Relaxed structures from a DFT study of gaseous SiCl3(NH2); name: aminotrichlorosilane

They can include metastable forms and fragments. An ion may have rearranged or come apart. Learned potentials proposed many of the starting structures.

The neutral form of SiCl3(NH2) (3 Cl, 2 H, 1 N and 1 Si atoms, singlet), relaxed in ωB97X-D3(BJ):
7
pbc="F F F"
Si -0.471 0.18 -0.256
Cl -1.073 -1.139 -1.674
Cl -0.204 2.03 -1.042
Cl -1.989 0.327 1.097
N 1.001 -0.349 0.372
H 1.587 0.271 0.909
H 1.15 -1.32 0.594

The cation of SiCl3(NH2) (3 Cl, 2 H, 1 N and 1 Si atoms, charge +1, doublet), relaxed in ωB97X-D3(BJ):
7
pbc="F F F"
Si -0.054 0.278 0.716
Cl -0.013 2.249 0.55
Cl 1.644 -0.562 1.33
Cl -1.706 -0.492 1.484
N 0.001 -0.348 -1.017
H -0.366 -1.264 -1.291
H 0.494 0.138 -1.772

The anion of SiCl3(NH2) (3 Cl, 2 H, 1 N and 1 Si atoms, charge -1, doublet), relaxed in ωB97X-D3(BJ):
7
pbc="F F F"
Si 0.395 -0.68 0.018
Cl -1.297 -1.636 0.925
Cl -0.086 -1.271 -2.123
Cl 1.517 -0.233 1.941
N 0.056 0.99 -0.273
H 0.01 1.61 0.52
H -0.594 1.22 -1.008
